Relaxed structures from a DFT study of C2H6 adsorbed on Mo/N-terminated β-Mo2N(001)

They can include metastable forms and reference structures, such as a clean host or a free molecule. Learned potentials proposed many of the starting structures, and made any amorphous part.

A slab (C2H6Mo72N36), relaxed in rev-vdW-DF2 with the first 72 atoms held:
116
Lattice="12.0037 0 0 -3.0009 9.0027 0 0 0 27.5" pbc="T T F"
Mo 1.511 1.5 6
Mo 7.512 1.5 6
Mo -1.49 4.501 6
Mo 4.511 4.501 6
Mo 1.51 7.502 6
Mo 7.512 7.502 6
N 0.01 0 6.094
N 6.012 0 6.094
N 3.011 3.001 6.094
N 9.013 3.001 6.094
N 0.01 6.002 6.094
N 6.012 6.002 6.094
Mo 4.511 1.5 6.189
Mo 10.513 1.5 6.189
Mo 1.511 4.501 6.189
Mo 7.512 4.501 6.189
Mo -1.49 7.502 6.189
Mo 4.511 7.502 6.189
Mo 3.011 0 7.997
Mo 9.013 0 7.997
Mo 0.01 3.001 7.997
Mo 6.012 3.001 7.997
Mo 3.011 6.002 7.997
Mo 9.013 6.002 7.997
N 1.511 1.5 8.091
N 7.512 1.5 8.091
N -1.49 4.501 8.091
N 4.511 4.501 8.091
N 1.51 7.502 8.091
N 7.512 7.502 8.091
Mo 0.01 0 8.185
Mo 6.012 0 8.185
Mo 3.011 3.001 8.185
Mo 9.013 3.001 8.185
Mo 0.01 6.002 8.185
Mo 6.012 6.002 8.185
Mo 4.511 1.5 9.993
Mo 10.513 1.5 9.993
Mo 1.511 4.501 9.993
Mo 7.512 4.501 9.993
Mo -1.49 7.502 9.993
Mo 4.511 7.502 9.993
N 3.011 0 10.088
N 9.013 0 10.088
N 0.01 3.001 10.088
N 6.012 3.001 10.088
N 3.011 6.002 10.088
N 9.013 6.002 10.088
Mo 1.511 1.5 10.182
Mo 7.512 1.5 10.182
Mo -1.49 4.501 10.182
Mo 4.511 4.501 10.182
Mo 1.51 7.502 10.182
Mo 7.512 7.502 10.182
Mo 0.01 0 11.99
Mo 6.012 0 11.99
Mo 3.011 3.001 11.99
Mo 9.013 3.001 11.99
Mo 0.01 6.002 11.99
Mo 6.012 6.002 11.99
N 4.511 1.5 12.084
N 10.513 1.5 12.084
N 1.511 4.501 12.084
N 7.512 4.501 12.084
N -1.49 7.502 12.084
N 4.511 7.502 12.084
Mo 3.011 0 12.178
Mo 9.013 0 12.178
Mo 0.01 3.001 12.178
Mo 6.012 3.001 12.178
Mo 3.011 6.002 12.178
Mo 9.013 6.002 12.178
N 0.01 -0.001 14.063
N 3.01 3.002 14.061
N 9.011 3.002 14.062
N 0.011 6.002 14.063
N 6.011 6.002 14.051
N 3.011 9 14.062
Mo 1.51 1.501 14.163
Mo 7.514 1.499 14.159
Mo -1.493 4.502 14.162
Mo 4.51 4.508 14.155
Mo 1.516 7.497 14.168
Mo 7.509 7.497 14.16
Mo 4.513 1.503 14.263
Mo 10.512 1.499 14.265
Mo 1.511 4.503 14.265
Mo 7.513 4.506 14.269
Mo -1.494 7.5 14.265
Mo 4.512 7.504 14.267
Mo 9.017 0.009 15.978
Mo 0.01 3.004 15.981
Mo 6.011 2.991 15.977
Mo 3.006 5.996 15.985
Mo 9.019 6.006 15.984
Mo 0.012 9.001 15.981
Mo 0.017 0.01 16.062
Mo 6.007 0.011 16.058
Mo 3.001 2.982 16.058
Mo 9.012 3.003 16.06
Mo 0.002 6.002 16.06
Mo 6.009 6.008 16.068
N 1.508 1.498 16.334
N 7.516 1.499 16.328
N -1.492 4.499 16.328
N 4.512 4.489 16.297
N 1.509 7.503 16.33
N 7.521 7.506 16.314
H 5.755 6.636 18.248
H 3.326 5.74 18.445
H 5.676 4.936 18.886
C 5.406 5.981 19.086
C 3.909 6.162 19.292
H 3.633 7.221 19.392
H 5.99 6.32 19.955
H 3.56 5.625 20.187

A slab (C2H6Mo72N36), relaxed in rev-vdW-DF2 with the first 72 atoms held:
116
Lattice="12.0037 0 0 -3.0009 9.0027 0 0 0 27.5" pbc="T T F"
Mo 1.511 1.5 6
Mo 7.512 1.5 6
Mo -1.49 4.501 6
Mo 4.511 4.501 6
Mo 1.51 7.502 6
Mo 7.512 7.502 6
N 0.01 0 6.094
N 6.012 0 6.094
N 3.011 3.001 6.094
N 9.013 3.001 6.094
N 0.01 6.002 6.094
N 6.012 6.002 6.094
Mo 4.511 1.5 6.189
Mo 10.513 1.5 6.189
Mo 1.511 4.501 6.189
Mo 7.512 4.501 6.189
Mo -1.49 7.502 6.189
Mo 4.511 7.502 6.189
Mo 3.011 0 7.997
Mo 9.013 0 7.997
Mo 0.01 3.001 7.997
Mo 6.012 3.001 7.997
Mo 3.011 6.002 7.997
Mo 9.013 6.002 7.997
N 1.511 1.5 8.091
N 7.512 1.5 8.091
N -1.49 4.501 8.091
N 4.511 4.501 8.091
N 1.51 7.502 8.091
N 7.512 7.502 8.091
Mo 0.01 0 8.185
Mo 6.012 0 8.185
Mo 3.011 3.001 8.185
Mo 9.013 3.001 8.185
Mo 0.01 6.002 8.185
Mo 6.012 6.002 8.185
Mo 4.511 1.5 9.993
Mo 10.513 1.5 9.993
Mo 1.511 4.501 9.993
Mo 7.512 4.501 9.993
Mo -1.49 7.502 9.993
Mo 4.511 7.502 9.993
N 3.011 0 10.088
N 9.013 0 10.088
N 0.01 3.001 10.088
N 6.012 3.001 10.088
N 3.011 6.002 10.088
N 9.013 6.002 10.088
Mo 1.511 1.5 10.182
Mo 7.512 1.5 10.182
Mo -1.49 4.501 10.182
Mo 4.511 4.501 10.182
Mo 1.51 7.502 10.182
Mo 7.512 7.502 10.182
Mo 0.01 0 11.99
Mo 6.012 0 11.99
Mo 3.011 3.001 11.99
Mo 9.013 3.001 11.99
Mo 0.01 6.002 11.99
Mo 6.012 6.002 11.99
N 4.511 1.5 12.084
N 10.513 1.5 12.084
N 1.511 4.501 12.084
N 7.512 4.501 12.084
N -1.49 7.502 12.084
N 4.511 7.502 12.084
Mo 3.011 0 12.178
Mo 9.013 0 12.178
Mo 0.01 3.001 12.178
Mo 6.012 3.001 12.178
Mo 3.011 6.002 12.178
Mo 9.013 6.002 12.178
N 0.009 0.002 14.062
N 6.011 0.002 14.061
N 3.012 3.001 14.063
N 9.012 3.002 14.051
N 0.01 6.002 14.063
N 6.012 6 14.061
Mo 1.508 1.502 14.162
Mo 7.511 1.507 14.155
Mo -1.493 4.497 14.159
Mo 4.517 4.496 14.168
Mo 1.51 7.503 14.163
Mo 7.514 7.502 14.158
Mo 4.512 1.503 14.265
Mo 10.514 1.505 14.269
Mo 1.506 4.499 14.265
Mo 7.513 4.503 14.267
Mo -1.491 7.502 14.264
Mo 4.513 7.505 14.263
Mo 3.011 0.003 15.981
Mo 0.016 3.005 15.984
Mo 6.006 2.996 15.985
Mo 3.013 6 15.981
Mo 9.017 6.011 15.977
Mo 6.011 8.993 15.978
Mo 0.009 0.002 16.06
Mo 3.002 3.001 16.06
Mo 9.01 3.008 16.068
Mo 0.017 6.013 16.061
Mo 6.007 6.014 16.057
Mo 3.002 8.985 16.058
N 1.509 1.499 16.328
N 7.513 1.489 16.297
N -1.481 4.506 16.313
N 4.51 4.503 16.33
N 1.508 7.501 16.334
N 7.516 7.502 16.328
H 8.755 3.663 18.233
H 6.326 2.767 18.444
H 8.676 1.962 18.876
C 8.409 3.009 19.074
C 6.913 3.194 19.286
H 6.64 4.255 19.378
H 8.998 3.349 19.939
H 6.567 2.665 20.185

A slab (C2H6Mo72N36), relaxed in rev-vdW-DF2 with the first 72 atoms held:
116
Lattice="12.0037 0 0 -3.0009 9.0027 0 0 0 27.5" pbc="T T F"
Mo 1.511 1.5 6
Mo 7.512 1.5 6
Mo -1.49 4.501 6
Mo 4.511 4.501 6
Mo 1.51 7.502 6
Mo 7.512 7.502 6
N 0.01 0 6.094
N 6.012 0 6.094
N 3.011 3.001 6.094
N 9.013 3.001 6.094
N 0.01 6.002 6.094
N 6.012 6.002 6.094
Mo 4.511 1.5 6.189
Mo 10.513 1.5 6.189
Mo 1.511 4.501 6.189
Mo 7.512 4.501 6.189
Mo -1.49 7.502 6.189
Mo 4.511 7.502 6.189
Mo 3.011 0 7.997
Mo 9.013 0 7.997
Mo 0.01 3.001 7.997
Mo 6.012 3.001 7.997
Mo 3.011 6.002 7.997
Mo 9.013 6.002 7.997
N 1.511 1.5 8.091
N 7.512 1.5 8.091
N -1.49 4.501 8.091
N 4.511 4.501 8.091
N 1.51 7.502 8.091
N 7.512 7.502 8.091
Mo 0.01 0 8.185
Mo 6.012 0 8.185
Mo 3.011 3.001 8.185
Mo 9.013 3.001 8.185
Mo 0.01 6.002 8.185
Mo 6.012 6.002 8.185
Mo 4.511 1.5 9.993
Mo 10.513 1.5 9.993
Mo 1.511 4.501 9.993
Mo 7.512 4.501 9.993
Mo -1.49 7.502 9.993
Mo 4.511 7.502 9.993
N 3.011 0 10.088
N 9.013 0 10.088
N 0.01 3.001 10.088
N 6.012 3.001 10.088
N 3.011 6.002 10.088
N 9.013 6.002 10.088
Mo 1.511 1.5 10.182
Mo 7.512 1.5 10.182
Mo -1.49 4.501 10.182
Mo 4.511 4.501 10.182
Mo 1.51 7.502 10.182
Mo 7.512 7.502 10.182
Mo 0.01 0 11.99
Mo 6.012 0 11.99
Mo 3.011 3.001 11.99
Mo 9.013 3.001 11.99
Mo 0.01 6.002 11.99
Mo 6.012 6.002 11.99
N 4.511 1.5 12.084
N 10.513 1.5 12.084
N 1.511 4.501 12.084
N 7.512 4.501 12.084
N -1.49 7.502 12.084
N 4.511 7.502 12.084
Mo 3.011 0 12.178
Mo 9.013 0 12.178
Mo 0.01 3.001 12.178
Mo 6.012 3.001 12.178
Mo 3.011 6.002 12.178
Mo 9.013 6.002 12.178
N 0.009 0.002 14.062
N 6.011 0.002 14.061
N 3.011 3.001 14.063
N 9.012 3.002 14.051
N 0.01 6.002 14.063
N 6.012 5.999 14.062
Mo 1.508 1.502 14.162
Mo 7.511 1.507 14.156
Mo -1.493 4.497 14.159
Mo 4.517 4.496 14.169
Mo 1.51 7.503 14.162
Mo 7.514 7.501 14.158
Mo 4.512 1.503 14.265
Mo 10.513 1.505 14.269
Mo 1.506 4.499 14.265
Mo 7.513 4.504 14.267
Mo -1.491 7.502 14.264
Mo 4.513 7.505 14.263
Mo 3.011 0.003 15.981
Mo 0.016 3.005 15.984
Mo 6.007 2.996 15.986
Mo 3.013 6 15.981
Mo 9.017 6.011 15.977
Mo 6.011 8.993 15.978
Mo 0.009 0.002 16.06
Mo 3.002 3.001 16.06
Mo 9.009 3.008 16.067
Mo 0.017 6.012 16.061
Mo 6.007 6.015 16.058
Mo 3.001 8.984 16.058
N 1.509 1.498 16.328
N 7.513 1.488 16.297
N -1.482 4.506 16.314
N 4.51 4.503 16.33
N 1.508 7.5 16.334
N 7.516 7.502 16.328
H 8.732 3.656 18.242
H 6.301 2.749 18.419
H 8.648 1.961 18.893
C 8.373 3.008 19.081
C 6.873 3.187 19.265
H 6.592 4.247 19.344
H 8.944 3.356 19.955
H 6.513 2.664 20.163

A slab (C2H6Mo72N36), relaxed in rev-vdW-DF2 with the first 72 atoms held:
116
Lattice="12.0037 0 0 -3.0009 9.0027 0 0 0 27.5" pbc="T T F"
Mo 1.511 1.5 6
Mo 7.512 1.5 6
Mo -1.49 4.501 6
Mo 4.511 4.501 6
Mo 1.51 7.502 6
Mo 7.512 7.502 6
N 0.01 0 6.094
N 6.012 0 6.094
N 3.011 3.001 6.094
N 9.013 3.001 6.094
N 0.01 6.002 6.094
N 6.012 6.002 6.094
Mo 4.511 1.5 6.189
Mo 10.513 1.5 6.189
Mo 1.511 4.501 6.189
Mo 7.512 4.501 6.189
Mo -1.49 7.502 6.189
Mo 4.511 7.502 6.189
Mo 3.011 0 7.997
Mo 9.013 0 7.997
Mo 0.01 3.001 7.997
Mo 6.012 3.001 7.997
Mo 3.011 6.002 7.997
Mo 9.013 6.002 7.997
N 1.511 1.5 8.091
N 7.512 1.5 8.091
N -1.49 4.501 8.091
N 4.511 4.501 8.091
N 1.51 7.502 8.091
N 7.512 7.502 8.091
Mo 0.01 0 8.185
Mo 6.012 0 8.185
Mo 3.011 3.001 8.185
Mo 9.013 3.001 8.185
Mo 0.01 6.002 8.185
Mo 6.012 6.002 8.185
Mo 4.511 1.5 9.993
Mo 10.513 1.5 9.993
Mo 1.511 4.501 9.993
Mo 7.512 4.501 9.993
Mo -1.49 7.502 9.993
Mo 4.511 7.502 9.993
N 3.011 0 10.088
N 9.013 0 10.088
N 0.01 3.001 10.088
N 6.012 3.001 10.088
N 3.011 6.002 10.088
N 9.013 6.002 10.088
Mo 1.511 1.5 10.182
Mo 7.512 1.5 10.182
Mo -1.49 4.501 10.182
Mo 4.511 4.501 10.182
Mo 1.51 7.502 10.182
Mo 7.512 7.502 10.182
Mo 0.01 0 11.99
Mo 6.012 0 11.99
Mo 3.011 3.001 11.99
Mo 9.013 3.001 11.99
Mo 0.01 6.002 11.99
Mo 6.012 6.002 11.99
N 4.511 1.5 12.084
N 10.513 1.5 12.084
N 1.511 4.501 12.084
N 7.512 4.501 12.084
N -1.49 7.502 12.084
N 4.511 7.502 12.084
Mo 3.011 0 12.178
Mo 9.013 0 12.178
Mo 0.01 3.001 12.178
Mo 6.012 3.001 12.178
Mo 3.011 6.002 12.178
Mo 9.013 6.002 12.178
N 0.012 6.001 14.047
N 0.013 0 14.064
N 6.012 0 14.063
N 3.01 3.001 14.062
N 9.015 3 14.061
N 6.012 6.002 14.061
Mo 1.509 1.501 14.168
Mo 7.513 1.5 14.164
Mo -1.482 4.501 14.154
Mo 4.511 4.501 14.16
Mo 1.506 7.497 14.158
Mo 7.515 7.501 14.16
Mo 4.511 1.497 14.264
Mo 10.515 1.502 14.265
Mo 1.512 4.503 14.27
Mo 7.515 4.503 14.263
Mo -1.489 7.501 14.269
Mo 4.509 7.499 14.264
Mo 3.017 0.008 15.981
Mo 0.009 2.998 15.983
Mo 6.012 3.004 15.98
Mo 3.024 6.008 15.976
Mo 9.004 5.999 15.979
Mo 6.015 9.001 15.98
Mo 6.02 0.008 16.061
Mo 3.019 2.997 16.058
Mo 8.994 2.988 16.058
Mo 0.005 6.008 16.071
Mo 6.013 5.999 16.059
Mo -2.994 8.997 16.061
N 1.512 1.497 16.332
N 7.509 1.497 16.335
N 4.513 4.5 16.328
N 10.501 4.493 16.294
N 1.516 7.505 16.31
N 7.51 7.501 16.327
H -0.478 5.987 18.251
H 0.332 3.494 18.491
H 1.274 5.801 18.715
C 0.238 5.606 19.026
C -0.005 4.136 19.331
H -1.069 3.92 19.504
H 0.024 6.252 19.892
H 0.563 3.813 20.216

A slab (C2H6Mo72N36), relaxed in rev-vdW-DF2 with the first 72 atoms held:
116
Lattice="12.0037 0 0 -3.0009 9.0027 0 0 0 27.5" pbc="T T F"
Mo 1.511 1.5 6
Mo 7.512 1.5 6
Mo -1.49 4.501 6
Mo 4.511 4.501 6
Mo 1.51 7.502 6
Mo 7.512 7.502 6
N 0.01 0 6.094
N 6.012 0 6.094
N 3.011 3.001 6.094
N 9.013 3.001 6.094
N 0.01 6.002 6.094
N 6.012 6.002 6.094
Mo 4.511 1.5 6.189
Mo 10.513 1.5 6.189
Mo 1.511 4.501 6.189
Mo 7.512 4.501 6.189
Mo -1.49 7.502 6.189
Mo 4.511 7.502 6.189
Mo 3.011 0 7.997
Mo 9.013 0 7.997
Mo 0.01 3.001 7.997
Mo 6.012 3.001 7.997
Mo 3.011 6.002 7.997
Mo 9.013 6.002 7.997
N 1.511 1.5 8.091
N 7.512 1.5 8.091
N -1.49 4.501 8.091
N 4.511 4.501 8.091
N 1.51 7.502 8.091
N 7.512 7.502 8.091
Mo 0.01 0 8.185
Mo 6.012 0 8.185
Mo 3.011 3.001 8.185
Mo 9.013 3.001 8.185
Mo 0.01 6.002 8.185
Mo 6.012 6.002 8.185
Mo 4.511 1.5 9.993
Mo 10.513 1.5 9.993
Mo 1.511 4.501 9.993
Mo 7.512 4.501 9.993
Mo -1.49 7.502 9.993
Mo 4.511 7.502 9.993
N 3.011 0 10.088
N 9.013 0 10.088
N 0.01 3.001 10.088
N 6.012 3.001 10.088
N 3.011 6.002 10.088
N 9.013 6.002 10.088
Mo 1.511 1.5 10.182
Mo 7.512 1.5 10.182
Mo -1.49 4.501 10.182
Mo 4.511 4.501 10.182
Mo 1.51 7.502 10.182
Mo 7.512 7.502 10.182
Mo 0.01 0 11.99
Mo 6.012 0 11.99
Mo 3.011 3.001 11.99
Mo 9.013 3.001 11.99
Mo 0.01 6.002 11.99
Mo 6.012 6.002 11.99
N 4.511 1.5 12.084
N 10.513 1.5 12.084
N 1.511 4.501 12.084
N 7.512 4.501 12.084
N -1.49 7.502 12.084
N 4.511 7.502 12.084
Mo 3.011 0 12.178
Mo 9.013 0 12.178
Mo 0.01 3.001 12.178
Mo 6.012 3.001 12.178
Mo 3.011 6.002 12.178
Mo 9.013 6.002 12.178
N 6.014 6.001 14.048
N 0.01 0 14.063
N 6.015 -0.001 14.064
N 3.014 2.999 14.061
N 9.011 3.001 14.062
N 0.011 6.001 14.061
Mo 1.511 1.5 14.164
Mo 7.511 1.502 14.169
Mo -1.491 4.501 14.16
Mo 4.52 4.5 14.155
Mo 1.513 7.501 14.16
Mo 7.508 7.497 14.158
Mo 4.514 1.502 14.266
Mo 10.513 1.497 14.264
Mo 1.514 4.503 14.263
Mo 7.514 4.503 14.27
Mo -1.493 7.499 14.263
Mo 4.513 7.501 14.269
Mo 9.019 0.008 15.981
Mo 0.01 3.004 15.981
Mo 6.011 2.998 15.984
Mo 3.003 5.999 15.979
Mo 9.026 6.008 15.976
Mo 0.013 9.001 15.98
Mo 0.018 0.007 16.061
Mo 2.992 2.987 16.058
Mo 9.021 2.998 16.058
Mo 0.011 5.998 16.059
Mo 6.007 6.008 16.071
Mo 3.008 8.997 16.061
N 1.507 1.497 16.335
N 7.514 1.497 16.333
N -1.489 4.5 16.328
N 4.5 4.493 16.296
N 1.508 7.5 16.326
N 7.518 7.505 16.311
H 5.516 5.989 18.259
H 6.345 3.499 18.492
H 7.271 5.811 18.717
C 6.236 5.609 19.03
C 6.001 4.137 19.332
H 4.939 3.915 19.503
H 6.022 6.251 19.899
H 6.57 3.817 20.218
